Relaxed structures: amorphous SiO2/HfO2 with an oxide layer of 75% Tl and 25% Sn

Each slab has the added oxide between SiO2 below and HfO2 above. Learned potentials melted, quenched and relaxed it. DFT then relaxed only its middle, for up to 12 steps.

A slab (Hf24O103Si24Sn2Tl6), relaxed in r2SCAN:
159
Lattice="10.5 0 0 0 10.5 0 0 0 29" pbc="T T F"
O 3.003 5.303 5.113
O 2.218 7.992 5.146
O 0.328 6.162 5.346
O 0.389 10.054 5.383
O 3.007 0.001 5.676
O 3.948 2.685 5.667
Si 1.937 6.441 5.651
O 8.006 0.011 5.804
O 5.602 4.932 5.893
O 9.13 8.247 5.872
Si 1.809 9.397 5.909
Si 4.059 4.326 5.959
O 8.254 5.712 6.111
Si 9.542 6.713 6.224
Si 9.46 9.825 6.167
Si 3.913 1.186 6.386
O 5.473 0.71 6.542
Si 6.841 5.403 6.891
Si 6.946 0.243 7.048
O 2.064 6.485 7.276
O 3.537 4.511 7.44
O 1.465 8.93 7.471
O 6.519 6.773 7.714
O 9.767 10.467 7.657
O 3.166 1.264 7.831
O 10.076 6.903 7.751
O 7.048 4.171 7.946
O 6.835 9.361 7.918
O 7.665 1.368 7.999
Si 1.074 7.456 8.112
Si 9.141 1.09 8.673
Si 6.793 7.977 8.773
O 10.055 2.446 8.909
Si 2.934 4.431 8.947
O 1.289 4.506 8.906
O 9.164 4.763 9.208
O 5.123 7.872 9.3
Si 3.312 1.352 9.446
Si 7.669 4.28 9.415
O 1.926 7.562 9.493
Si 10.484 3.857 9.586
O 3.183 3.007 9.713
O 3.615 5.686 9.76
Si 3.606 7.354 9.828
O 7.904 7.645 9.842
O 4.795 0.996 10.016
O 2.276 0.315 10.082
O 9.096 0.556 10.191
O 7.016 4.021 10.775
O 9.934 8.807 11.042
O 0.095 3.903 11.198
Si 8.806 7.683 11.22
O 3.58 8.163 11.217
O 9.37 6.226 11.463
O 6.284 10.028 11.548
Si 9.768 10.383 11.526
Si 5.145 0.698 11.592
Sn 2.306 9.62 11.799
O 0.683 0.283 12.147
Tl 5.601 6.803 12.08
O 5.769 2.031 12.256
Si 9.981 4.971 12.32
O 3.802 0.296 12.434
O 7.842 8.132 12.439
O 8.623 0.07 12.672
Tl 2.869 3.157 12.817
Si 7.275 9.658 12.794
O 1.661 8.158 13.045
Hf 6.859 3.421 13.133
O 8.768 4.228 13.081
O 0.722 5.558 13.172
O 5.447 4.688 13.645
O 3.182 6.003 13.889
Si 1.689 6.768 13.909
O 6.467 9.674 14.124
Si 4.593 5.685 14.706
O 5.447 7.07 14.736
O 6.976 2.387 14.774
Tl 9.183 6.917 15.417
O 1.124 7 15.374
Tl 10.412 2.7 15.65
Tl 3.809 1.692 15.653
Sn 5.931 8.713 15.813
O 4.423 4.883 16.05
O 4.506 10.014 16.201
Si 7.395 2.612 16.34
O 8.166 4.057 16.316
Tl 1.284 9.513 16.434
O 7.796 8.95 16.458
O 8.437 1.441 16.868
O 6.163 2.79 17.394
O 5.391 8.1 17.666
O 3.128 1.072 17.848
O 2.626 3.65 17.924
O 10.162 3.561 17.949
O 9.823 6.166 17.976
Hf 8.25 10.116 18.018
Hf 4.452 4.82 18.076
O 6.392 5.671 18.066
O 2.829 6.103 18.051
Hf 8.216 4.846 18.218
O 6.312 0.278 18.316
O 10.051 9.175 18.346
Hf 4.352 9.982 18.321
O 2.559 8.947 18.358
Hf 1.134 4.941 18.485
Hf 6.295 2.015 19.39
Hf 2.824 2.238 19.43
O 4.689 3.346 19.448
Hf 6.22 7.36 19.402
O 7.822 8.604 19.367
O 7.983 3.378 19.494
Hf 2.987 7.47 19.522
Hf 9.651 7.585 19.464
Hf 9.947 2.337 19.601
O 8.342 0.921 19.822
O 1.025 1.109 19.869
O 4.572 6.065 19.896
O 8.118 6.174 19.938
O 1.047 6.545 19.906
O 4.653 8.645 19.92
O 4.5 0.911 19.991
O 1.088 3.712 20.022
O 2.831 2.121 21.617
O 6.328 2.122 21.613
O 9.829 2.123 21.614
O 2.831 7.369 21.6
O 6.335 7.372 21.599
O 9.838 7.369 21.598
O 2.834 4.839 21.8
O 6.333 4.842 21.792
O 9.833 4.841 21.798
O 2.833 10.094 21.804
O 6.331 10.095 21.808
O 9.834 10.095 21.802
Hf 1.083 0.71 22.096
Hf 4.582 0.711 22.1
Hf 8.083 0.711 22.097
Hf 1.084 5.956 22.08
Hf 4.583 5.958 22.079
Hf 8.083 5.96 22.078
Hf 2.833 3.374 23.198
Hf 6.332 3.377 23.193
Hf 9.831 3.375 23.196
Hf 2.832 8.617 23.188
Hf 6.333 8.62 23.189
Hf 9.835 8.618 23.186
O 1.078 2.076 23.57
O 4.584 2.079 23.574
O 8.081 2.081 23.569
O 1.083 4.519 23.614
O 4.584 4.523 23.614
O 8.08 4.525 23.612
O 1.083 7.32 23.556
O 4.586 7.326 23.551
O 8.085 7.327 23.551
O 1.083 9.763 23.617
O 4.579 9.766 23.623
O 8.086 9.767 23.618

A slab (Hf24O103Si24Sn2Tl6), relaxed in r2SCAN:
159
Lattice="10.5 0 0 0 10.5 0 0 0 29" pbc="T T F"
O 1.528 5.65 5.235
O 10.086 7.745 5.334
O 2.357 2.89 5.436
O 7.409 8.107 5.423
O 4.692 8.739 5.376
O 2.846 0.21 5.484
O 0.362 1.265 5.51
O 3.949 4.829 5.86
Si 0.961 7.053 5.916
O 2.122 8.178 5.855
O 8.904 10.155 5.904
Si 1.901 1.433 5.998
Si 2.369 4.428 5.99
O 8.444 2.309 6.136
O 6.804 4.389 6.148
Si 8.849 8.543 6.055
Si 3.306 9.261 6.082
Si 5.981 8.136 6.186
Si 9.491 1.085 6.355
Si 5.364 5.053 6.63
O 5.612 6.641 6.669
Si 8.04 3.655 6.959
O 9.398 4.539 7.211
O 1.598 4.3 7.445
O 0.579 6.617 7.434
O 6.166 9.104 7.494
O 1.927 1.31 7.631
O 8.875 8.168 7.629
O 3.611 9.394 7.682
O 9.86 1.13 7.943
Si 0.256 5.11 7.949
O 5.057 4.369 8.06
O 7.438 3.297 8.436
Si 4.966 9.235 8.573
Si 0.757 1.27 8.747
O 7.712 6.421 9.103
Si 8.362 7.954 9.15
O 5.032 0.123 9.438
Si 4.584 4.543 9.536
O 0.104 5.207 9.557
O 3.474 5.728 9.577
O 4.788 7.993 9.64
O 1.118 10.428 9.615
Tl 7.636 1.364 9.669
O 0.627 2.435 9.852
O 2.244 8.016 10
O 9.788 7.977 9.953
O 3.826 3.218 10.059
O 7.368 8.916 10.071
Si 3.556 7.143 10.304
O 5.859 4.883 10.489
Si 7.195 5.784 10.512
Si 1.871 9.459 10.648
Si 4.756 0.141 11.04
O 8.452 4.934 11.147
Si 10.055 5.219 11.069
O 3.254 10.047 11.272
Si 0.671 2.514 11.504
O 6.87 7.028 11.499
Si 10.076 8.14 11.527
Si 3.709 2.825 11.618
O 5.919 9.793 11.749
O 4.752 1.588 11.799
Si 7.178 8.631 11.775
O 0.305 4.059 11.897
O 3.657 6.77 11.929
O 0.877 9.048 11.867
O 2.226 2.331 11.98
O 10.357 6.574 11.965
O 8.837 8.863 12.239
O 10.236 1.504 12.262
O 4.111 4.124 12.52
Tl 7.886 1.925 12.739
Si 3.94 5.638 13.078
O 6.776 8.468 13.434
O 5.195 6.156 14.018
Tl 4.42 8.757 14.037
O 2.88 5.474 14.399
Tl 7.575 4.493 14.498
Tl 0.242 0.902 14.678
O 8.155 0.526 14.779
Tl 0.22 5.754 14.862
Sn 7.74 9.203 15.011
O 9.441 3.302 15.72
Sn 4.393 5.521 15.774
O 9.266 8.17 15.75
O 5.724 4.1 15.921
O 6.027 8.639 15.908
O 4.167 6.926 17.273
O 0.751 7.079 17.546
O 0.8 1.849 17.574
O 4.054 1.923 17.607
Hf 9.626 3.181 17.581
O 0.806 4.396 17.628
O 3.859 4.458 17.557
O 7.623 6.965 17.602
O 0.721 9.579 17.627
Hf 9.449 8.212 17.734
O 4.071 9.501 17.72
O 7.729 9.537 17.668
Hf 5.743 3.204 17.779
O 7.654 4.005 17.85
Hf 5.982 8.297 17.827
Hf 2.344 8.357 18.004
Hf 2.36 2.976 18.109
O 6.139 1.492 18.834
O 9.217 1.525 18.842
Hf 0.599 0.448 19.095
Hf 4.207 0.45 19.085
Hf 7.696 5.635 19.104
Hf 0.648 5.719 19.142
Hf 7.71 0.289 19.193
Hf 4.119 5.746 19.197
O 5.837 6.77 19.313
O 9.415 6.808 19.295
O 2.462 6.9 19.404
O 2.413 1.533 19.503
O 5.672 4.241 19.522
O 9.501 4.342 19.57
O 2.354 9.556 19.621
O 5.887 9.563 19.597
O 9.469 9.553 19.61
O 2.421 4.322 19.668
O 0.646 0.216 21.267
O 4.147 0.215 21.269
O 7.649 0.217 21.268
O 0.649 5.464 21.266
O 4.148 5.465 21.264
O 7.647 5.467 21.266
O 0.652 2.938 21.463
O 4.15 2.938 21.463
O 7.65 2.94 21.462
O 0.654 8.19 21.464
O 4.15 8.188 21.464
O 7.65 8.19 21.463
Hf 5.9 4.053 21.75
Hf 9.401 4.053 21.749
Hf 2.401 4.053 21.751
Hf 2.403 9.303 21.754
Hf 5.9 9.304 21.753
Hf 9.402 9.303 21.751
Hf 0.65 1.467 22.852
Hf 4.15 1.468 22.853
Hf 7.651 1.468 22.852
Hf 0.651 6.717 22.851
Hf 4.15 6.715 22.851
Hf 7.649 6.717 22.851
O 2.398 0.175 23.223
O 5.9 0.175 23.223
O 9.4 0.171 23.224
O 2.402 5.424 23.22
O 5.898 5.424 23.221
O 9.399 5.421 23.221
O 2.401 2.616 23.28
O 5.901 2.615 23.278
O 9.4 2.613 23.274
O 2.401 7.865 23.282
O 5.9 7.864 23.279
O 9.401 7.861 23.274

A slab (Hf24O103Si24Sn2Tl6), relaxed in r2SCAN:
159
Lattice="10.5 0 0 0 10.5 0 0 0 29" pbc="T T F"
O 2.196 9.582 5.11
O 3.457 1.497 5.249
O 4.907 9.695 5.269
O 2.229 6.995 5.395
O 3.56 4.339 5.492
O 10.252 8.343 5.625
Si 3.481 10.419 5.68
Si 1.383 8.343 5.829
O 7.583 8.795 5.88
Si 3.714 2.834 6.179
Si 2.72 5.62 6.159
Si 6.082 9.27 6.345
O 10.402 2.577 6.39
O 9.355 0.16 6.465
O 1.267 4.969 6.479
Si 9.071 9.065 6.536
O 5.261 2.635 6.699
O 6.335 0.138 7.16
Si 9.438 1.567 7.246
Si 0.986 3.529 7.154
O 5.471 8.047 7.209
O 2.467 2.821 7.276
O 3.37 10.364 7.321
O 7.912 2.169 7.399
O 3.667 6.087 7.405
O 1.453 8.596 7.435
Si 6.341 1.71 7.516
O 9.073 8.654 8.125
Si 4.519 7.212 8.218
Si 2.511 9.425 8.338
O 0.241 3.894 8.527
O 10.253 1.353 8.64
O 9.43 6.233 8.865
O 3.45 8.221 8.929
O 5.807 1.959 9.008
Si 9.045 7.7 9.369
O 1.548 10.098 9.411
O 5.322 6.548 9.462
Si 10.147 4.95 9.598
O 7.552 7.788 9.928
Si 0.468 0.691 9.96
Si 5.689 1.194 10.396
O 7.071 0.335 10.545
O 4.162 0.528 10.494
O 10.112 8.05 10.523
O 9.065 4.226 10.603
O 0.75 5.662 10.6
Si 6.38 6.965 10.628
O 9.73 0.166 10.862
O 1.568 1.513 10.903
O 6.926 5.613 11.335
Si 2.879 0.721 11.548
Si 0.112 6.877 11.524
Si 8.299 0.186 11.649
O 5.725 2.207 11.657
O 5.727 7.923 11.774
Si 8.333 4.981 11.874
O 2.364 9.793 12.088
O 9.33 6.219 12.284
O 7.909 9.304 12.425
Tl 3.816 6.037 12.475
O 1.139 7.497 12.553
O 8.43 1.347 12.759
O 3.534 1.524 12.838
Si 6.383 8.917 12.946
Si 5.17 1.429 12.984
O 5.54 10.337 12.958
O 8.062 4.154 13.214
Si 2.031 8.711 13.255
O 3.272 7.931 13.845
O 5.882 2.142 14.222
Sn 7.839 2.474 14.246
O 1.029 9.495 14.325
O 6.427 8.244 14.38
Tl 1.867 5.743 15.02
Tl 6.327 5.962 15.378
O 4.014 5.038 15.493
Tl 7.473 10.054 15.788
O 8.794 2.764 15.892
Tl 3.721 0.486 15.976
Tl 9.435 5.125 15.975
Sn 0.531 8.844 16.102
O 2.443 3.004 16.433
O 5.187 2.85 16.546
Si 3.872 3.791 16.496
O 1.993 7.635 16.489
O 9.181 8.39 16.472
O 0.823 9.568 17.949
O 3.812 4.16 18.148
O 7.301 1.448 18.177
O 0.238 1.583 18.16
O 0.173 4.121 18.19
O 7.151 6.701 18.171
O 7.137 9.221 18.218
O 3.731 1.57 18.341
O 7.301 3.965 18.261
O 3.884 6.76 18.287
O 3.888 9.273 18.279
O 0.211 6.985 18.4
Hf 5.63 2.624 18.522
Hf 1.922 2.703 18.471
Hf 8.996 2.668 18.498
Hf 8.837 7.836 18.503
Hf 2.168 7.884 18.547
Hf 5.504 7.912 18.729
Hf 0.323 0.117 19.696
Hf 7.293 0.084 19.745
Hf 3.747 0.125 19.785
Hf 3.786 5.34 19.805
Hf 7.238 5.268 19.78
Hf 0.24 5.391 19.768
O 1.965 1.228 20.004
O 5.561 1.151 19.994
O 9.042 1.194 19.962
O 2.05 6.424 20.002
O 8.919 6.4 19.995
O 9.093 9.157 20.039
O 2.04 3.921 20.143
O 5.543 6.45 20.145
O 5.489 3.896 20.188
O 9.025 3.872 20.205
O 2.011 9.178 20.197
O 5.549 9.159 20.278
O 0.277 5.043 21.889
O 3.776 5.042 21.89
O 7.279 5.044 21.889
O 0.277 10.292 21.871
O 3.774 10.29 21.87
O 7.276 10.291 21.873
O 0.279 2.52 22.08
O 3.781 2.518 22.079
O 7.28 2.52 22.081
O 0.278 7.765 22.072
O 3.779 7.766 22.074
O 7.278 7.765 22.073
Hf 2.03 3.634 22.375
Hf 5.53 3.634 22.376
Hf 9.029 3.636 22.375
Hf 2.028 8.883 22.355
Hf 5.529 8.882 22.355
Hf 9.029 8.881 22.356
Hf 0.279 1.045 23.459
Hf 3.779 1.044 23.458
Hf 7.28 1.045 23.46
Hf 0.278 6.301 23.468
Hf 3.778 6.303 23.469
Hf 7.278 6.302 23.47
O 2.026 5.01 23.844
O 5.528 5.01 23.844
O 9.027 5.01 23.845
O 2.03 10.257 23.824
O 5.527 10.256 23.822
O 9.031 10.255 23.823
O 2.03 2.195 23.895
O 5.531 2.195 23.898
O 9.029 2.194 23.897
O 2.027 7.451 23.889
O 5.528 7.452 23.891
O 9.028 7.451 23.89

A slab (Hf24O103Si24Sn2Tl6), relaxed in r2SCAN:
159
Lattice="10.5 0 0 0 10.5 0 0 0 29" pbc="T T F"
O 2.8 1.732 5.121
O 3.78 4.45 5.214
O 2.109 9.531 5.354
O 5.702 6.305 5.469
O 2.849 6.98 5.546
Si 3.501 2.99 5.903
Si 4.111 5.93 5.865
O 8.087 7.658 5.94
Si 2.239 0.499 6.052
Si 1.842 8.138 6.195
O 8.111 5.045 6.342
Si 7.133 6.383 6.341
O 0.204 7.961 6.252
O 4.866 2.257 6.394
O 0.777 1.049 6.479
O 9.102 10.183 6.457
Si 9.228 8.556 6.709
O 8.94 2.442 6.767
Si 9.775 1.052 7.066
O 2.535 3.349 7.168
O 3.264 0.193 7.333
Si 8.142 3.76 7.367
O 4.159 5.885 7.489
O 6.579 3.515 7.645
O 2.259 8.384 7.764
Si 5.511 2.351 7.868
O 6.653 6.576 7.884
O 4.837 8.443 7.898
Si 3.508 9.333 8.227
Si 5.133 6.892 8.332
O 8.918 8.432 8.3
O 6.283 1.079 8.514
O 9.939 0.973 8.686
Si 2.794 3.078 8.737
O 4.367 2.756 8.937
O 8.663 4.085 8.878
O 1.786 1.957 9.218
O 2.51 4.412 9.661
O 3.388 9.895 9.711
Si 0.417 1.471 9.89
O 4.815 6.742 9.853
Si 8.577 8.425 9.867
Si 6.838 0.668 10.04
O 7.824 9.875 10.07
Si 8.609 3.345 10.326
O 7.7 7.14 10.359
O 7.549 2.094 10.462
O 10.064 2.639 10.65
O 9.956 8.288 10.683
O 1.01 0.314 10.88
Si 2.381 9.921 10.981
O 0.913 6.023 11.085
O 1.995 8.389 11.138
O 5.739 0.269 11.201
Si 2.191 4.994 11.169
O 8.222 4.556 11.326
Si 4.772 6.734 11.449
Si 0.653 7.576 11.515
Si 7.639 6.081 11.621
O 3.434 5.911 11.8
O 6.04 5.852 11.946
O 4.899 8.258 11.983
O 2.058 3.769 12.19
O 3.364 10.426 12.181
Si 4.925 9.856 12.335
Tl 4.253 2.988 12.638
O 8.322 6.679 12.895
O 0.477 7.83 13.074
Tl 7.655 1.196 13.55
Tl 0.102 3.23 13.709
O 7.862 9.202 13.867
O 5.386 10.056 13.867
Sn 9.393 7.811 14.234
O 9.9 5.702 14.688
Tl 2.41 9.311 14.905
Tl 7.28 5.014 15.054
O 10.216 9.575 15.073
Sn 6.494 8.668 15.171
Tl 3.453 5.146 15.289
O 8.829 1.532 15.618
O 5.016 7.51 15.642
O 8.135 7.385 15.739
Si 10.054 0.462 15.889
O 1.009 1.193 15.916
O 1.209 4.141 15.986
Si 0.349 5.515 15.975
O 1.317 6.828 16.01
O 6.702 8.772 17.292
O 3.447 3.445 17.378
O 6.686 3.374 17.435
O 9.916 5.628 17.367
O 9.632 0.242 17.462
O 3.372 0.947 17.515
O 6.572 0.863 17.534
Hf 1.668 2.306 17.532
O 3.162 8.68 17.505
O 3.332 6.126 17.592
O 6.657 6.156 17.622
Hf 8.344 2.052 17.794
O 10.179 2.891 17.78
Hf 4.944 7.445 17.783
O 10.25 8.223 17.792
Hf 8.403 7.362 17.854
Hf 5.007 2.187 17.964
Hf 1.621 7.437 17.963
Hf 3.179 10.099 19.027
Hf 10.171 4.506 19.105
Hf 3.28 4.755 19.081
Hf 6.712 4.756 19.079
Hf 10.186 9.823 19.145
Hf 6.679 10.034 19.056
O 1.378 0.913 19.231
O 1.573 3.644 19.169
O 4.975 8.901 19.22
O 8.369 3.56 19.31
O 8.32 8.81 19.302
O 4.99 3.605 19.408
O 1.518 8.906 19.429
O 8.391 0.891 19.523
O 1.421 6.117 19.479
O 8.494 6.092 19.495
O 4.956 6.17 19.532
O 4.946 0.918 19.565
O 3.19 5.014 21.183
O 6.689 5.012 21.185
O 10.189 5.014 21.187
O 3.19 10.262 21.184
O 6.689 10.263 21.184
O 10.188 10.264 21.183
O 3.19 2.289 21.379
O 6.69 2.29 21.381
O 10.189 2.291 21.381
O 3.19 7.54 21.381
O 6.691 7.54 21.381
O 10.191 7.542 21.377
Hf 1.439 1.178 21.666
Hf 4.94 1.177 21.668
Hf 8.438 1.179 21.668
Hf 1.439 6.428 21.669
Hf 4.94 6.428 21.669
Hf 8.44 6.427 21.668
Hf 3.19 3.763 22.767
Hf 6.69 3.765 22.769
Hf 10.19 3.764 22.769
Hf 3.19 9.014 22.768
Hf 6.691 9.012 22.768
Hf 10.19 9.013 22.767
O 1.443 5.058 23.141
O 4.936 5.058 23.142
O 8.436 5.059 23.143
O 1.438 10.308 23.139
O 4.939 10.308 23.141
O 8.438 10.308 23.141
O 1.439 2.617 23.191
O 4.939 2.617 23.193
O 8.44 2.619 23.193
O 1.439 7.867 23.193
O 4.941 7.867 23.193
O 8.442 7.867 23.193

A slab (Hf24O103Si24Sn2Tl6), relaxed in r2SCAN:
159
Lattice="10.5 0 0 0 10.5 0 0 0 29" pbc="T T F"
O 2.996 5.014 5.033
O 5.366 3.873 5.434
O 5.246 6.572 5.373
Si 4.455 5.193 5.736
O 0.257 4.085 5.997
O 7.318 8.254 5.968
Si 1.819 4.564 6.1
O 7.016 1.911 6.172
O 10.146 8.079 6.322
Si 5.887 7.631 6.458
O 3.101 0.407 6.554
O 2.465 3.141 6.622
Si 5.922 2.995 6.694
O 4.772 8.794 6.711
O 1.563 6.036 6.764
Si 8.675 8.676 6.806
O 8.685 10.321 6.855
O 2.119 8.527 7.14
Si 8.118 1.306 7.206
Si 0.922 7.451 7.203
Si 3.167 1.871 7.302
O 9.255 2.443 7.317
Si 3.418 9.474 7.287
O 4.739 2.2 7.45
O 4.248 5.209 7.394
Si 10.026 3.853 7.451
O 6.521 4.073 7.785
O 6.17 6.789 7.832
O 9.201 5.213 7.851
O 8.483 7.932 8.232
Si 5.619 5.339 8.304
O 7.323 1.287 8.621
O 0.644 3.569 8.604
Si 9.276 6.598 8.75
O 0.328 7.123 8.696
O 2.486 1.594 8.757
O 3.622 9.763 8.89
Si 2.747 0.344 9.771
O 5.139 5.399 9.806
O 9.336 0.993 10.003
Si 7.833 1.6 10.104
O 1.275 10.206 10.111
Si 1.351 3.474 10.15
O 8.69 6.344 10.207
Tl 5.829 8.689 10.249
O 2.968 3.813 10.281
O 7.728 3.147 10.515
Si 0.146 0.632 10.848
O 0.94 2.068 10.973
Si 4.292 4.606 11.015
O 3.58 0.742 11.069
O 6.939 0.716 11.137
O 0.589 4.589 11.064
Tl 2.015 7.38 11.471
O 5.505 3.739 11.67
Si 8.45 6.564 11.793
Si 7.233 3.774 11.988
O 3.708 5.72 11.993
O 4.096 8.87 12.029
O 8.173 8.165 12.075
O 10.057 10.202 12.081
O 7.249 5.512 12.166
Si 10.329 4.663 12.515
Si 3.827 10.398 12.482
O 8.986 3.786 12.582
O 9.812 6.233 12.593
Si 6.705 0.968 12.75
Si 8.904 9.381 12.935
O 5.223 0.508 13.14
O 7.039 2.501 13.105
O 7.781 10.436 13.438
O 2.655 0.115 13.543
Tl 5.125 6.956 13.547
O 0.872 4.489 13.737
O 9.542 8.661 14.224
Tl 0.551 1.3 14.372
O 3.662 4.636 15.324
Tl 8.256 3.985 15.475
Hf 1.702 4.691 15.549
Tl 3.696 10.215 15.703
Sn 0.043 8.303 15.836
O 0.741 6.482 16.061
O 1.087 9.891 16.143
O 0.962 3.043 16.169
O 5.897 3.265 16.153
Si 4.996 4.613 16.241
O 5.802 6.019 16.2
O 9.886 8.329 17.718
O 2.078 4.814 17.753
O 7.323 1.118 17.93
O 4.645 4.535 17.873
O 7.26 8.266 17.91
O 4.836 1.13 18.034
O 2.114 1.213 17.969
O 10.099 1.214 18.01
O 4.768 8.269 18.043
O 7.215 4.689 18.071
O 10.057 4.731 18.061
O 1.892 8.12 18.099
Hf 6.155 2.823 18.25
Hf 0.852 2.898 18.228
Hf 6.151 6.561 18.205
Sn 0.875 6.37 18.34
Hf 0.945 10.06 18.284
Hf 6.119 9.95 18.423
Hf 3.483 1.23 19.513
Hf 8.736 1.196 19.494
Hf 3.462 4.687 19.523
Hf 8.652 4.685 19.517
Hf 3.424 8.161 19.528
Hf 8.7 8.228 19.47
O 7.602 2.89 19.727
O 2.33 3.012 19.673
O 7.616 6.512 19.704
O 2.399 9.959 19.729
O 2.349 6.357 19.821
O 7.583 9.939 19.823
O 10.109 2.934 19.945
O 4.887 2.965 19.93
O 4.892 6.379 19.872
O 10.116 6.583 19.909
O 10.138 9.894 19.903
O 4.887 9.963 20.011
O 3.733 1.21 21.629
O 8.984 1.21 21.618
O 3.734 4.689 21.627
O 8.985 4.688 21.619
O 3.746 8.199 21.624
O 8.997 8.199 21.614
O 1.014 1.201 21.824
O 6.262 1.201 21.823
O 1.014 4.694 21.825
O 6.263 4.694 21.823
O 1.025 8.197 21.815
O 6.273 8.198 21.812
Hf 5.146 2.948 22.115
Hf 10.397 2.947 22.108
Hf 5.158 6.447 22.106
Hf 10.41 6.445 22.101
Hf 5.157 9.948 22.108
Hf 10.41 9.948 22.099
Hf 2.488 1.198 23.215
Hf 7.741 1.199 23.207
Hf 2.489 4.694 23.214
Hf 7.741 4.694 23.207
Hf 2.495 8.196 23.208
Hf 7.747 8.197 23.2
O 1.34 2.947 23.638
O 3.784 2.949 23.596
O 6.593 2.948 23.636
O 9.034 2.948 23.587
O 3.792 6.446 23.578
O 9.042 6.446 23.57
O 1.351 6.45 23.632
O 6.602 6.452 23.628
O 1.35 9.944 23.631
O 3.791 9.95 23.58
O 6.603 9.945 23.63
O 9.043 9.95 23.569

A slab (Hf24O103Si24Sn2Tl6), relaxed in r2SCAN:
159
Lattice="10.5 0 0 0 10.5 0 0 0 29" pbc="T T F"
O 10.183 8.895 5.087
O 0.717 1.18 5.31
O 10.373 3.712 5.435
O 9.416 6.224 5.358
O 7.665 4.291 5.707
O 4.187 0.811 5.804
O 5.076 3.48 5.85
Si 0.645 10.102 5.782
Si 9.2 7.764 5.853
O 7.568 8.087 5.906
O 2.205 9.547 5.937
O 2.51 2.918 5.986
Si 9.216 4.729 6.011
Si 0.905 2.618 6.112
O 4.89 8.663 6.26
Si 3.995 2.358 6.378
O 5.842 6.102 6.417
Si 6.223 4.49 6.455
Si 3.746 9.859 6.478
Si 6.169 7.696 6.715
O 10.27 10.38 7.115
O 9.73 7.758 7.387
O 9.373 4.705 7.642
O 0.59 2.769 7.732
O 4.166 2.169 7.999
O 6.368 3.982 7.983
Si 9.988 9.17 8.129
O 3.679 10.112 8.098
O 6.127 0.39 8.28
O 6.428 7.874 8.339
Si 10.389 3.931 8.654
O 0.977 9.071 8.749
Si 4.596 0.791 8.761
O 8.571 9.499 8.806
O 1.103 4.912 9
O 2.742 6.946 9.192
Si 7.458 0.128 9.251
O 8.219 1.541 9.418
Si 6.048 4.312 9.557
O 5.823 5.878 9.808
Si 6.042 7.454 9.833
Si 1.813 8.17 9.796
Si 1.834 5.851 10.042
O 9.8 3.446 10.052
O 4.704 3.721 10.247
O 4.398 0.923 10.312
O 4.815 8.378 10.31
Si 8.462 2.681 10.537
O 7.271 3.771 10.471
O 0.857 7.063 10.621
O 2.555 9.165 10.793
O 7.009 10.23 10.758
O 7.246 7.687 10.944
O 2.56 4.98 11.173
Si 3.844 4.088 11.591
Si 3.993 8.879 11.696
Si 4.239 1.286 11.87
Si 7.023 9.045 11.86
O 8.74 2.094 12.002
O 3.307 2.607 12.081
Tl 0.829 10.492 12.236
O 5.699 1.627 12.447
O 3.459 7.573 12.539
O 3.651 10.404 12.495
O 5.568 8.874 12.571
O 4.693 4.858 12.745
Tl 8.776 6.215 12.94
O 8.2 9.175 12.937
Sn 4.931 6.666 13.54
Si 8.888 2.218 13.645
Si 6.089 1.567 14.025
O 9.944 3.276 14.14
O 9.315 0.705 14.187
O 7.386 2.529 14.204
O 6.752 7.048 14.22
O 10.343 8.735 14.264
Si 9.007 9.595 14.343
O 6.422 0.079 14.486
O 4.835 2.152 14.875
Tl 2.624 9.188 15.055
O 4.416 7.572 15.207
Tl 1.042 2.096 15.47
Tl 0.557 6.662 15.499
Hf 6.129 8.795 15.471
O 8.211 9.268 15.756
O 4.624 10 16.223
Hf 4.653 1.575 16.723
Tl 8.179 4.271 16.731
O 5.939 2.907 17.521
O 0.021 2.97 17.522
O 6.394 8.449 17.499
O 3.3 2.911 17.559
O 6.125 5.657 17.825
O 10.295 5.785 17.774
O 10.036 8.423 17.825
O 3.019 0.443 17.912
O 9.988 0.383 17.853
O 6.263 0.482 17.884
O 2.856 8.397 17.916
O 2.868 5.465 17.96
Hf 8.299 9.598 18.003
Sn 1.155 4.399 18.3
Hf 4.672 4.381 18.294
Hf 4.648 9.5 18.299
Hf 1.178 9.555 18.368
O 8.242 2.85 19.215
Hf 9.951 1.825 19.289
Hf 6.56 1.83 19.409
Hf 6.515 6.847 19.357
Hf 9.872 6.943 19.39
O 8.12 8.173 19.382
Hf 2.996 1.769 19.492
Hf 2.911 6.971 19.45
O 4.755 8.008 19.604
O 8.183 0.347 19.749
O 1.315 2.923 19.685
O 4.73 2.903 19.755
O 1.162 8.14 19.762
O 4.635 0.308 19.896
O 1.229 0.388 19.87
O 1.184 5.647 19.928
O 4.633 5.577 19.929
O 8.213 5.732 19.887
O 2.946 1.525 21.539
O 6.445 1.522 21.54
O 9.951 1.527 21.541
O 2.944 6.774 21.538
O 6.448 6.771 21.535
O 9.956 6.776 21.538
O 2.942 4.247 21.736
O 6.444 4.244 21.732
O 9.946 4.247 21.732
O 2.947 9.497 21.739
O 6.446 9.494 21.733
O 9.948 9.497 21.738
Hf 1.197 0.112 22.025
Hf 4.695 0.111 22.024
Hf 8.195 0.109 22.025
Hf 1.195 5.364 22.022
Hf 4.693 5.359 22.018
Hf 8.194 5.359 22.02
Hf 2.942 2.774 23.125
Hf 6.442 2.773 23.124
Hf 9.945 2.776 23.125
Hf 2.946 8.023 23.124
Hf 6.446 8.021 23.122
Hf 9.948 8.025 23.126
O 1.195 1.482 23.497
O 4.694 1.477 23.497
O 8.191 1.478 23.496
O 4.694 3.919 23.546
O 8.194 3.92 23.547
O 1.196 6.73 23.498
O 4.697 6.726 23.491
O 8.196 6.728 23.491
O 4.697 9.167 23.549
O 1.191 3.924 23.551
O 1.198 9.173 23.555
O 8.194 9.169 23.55
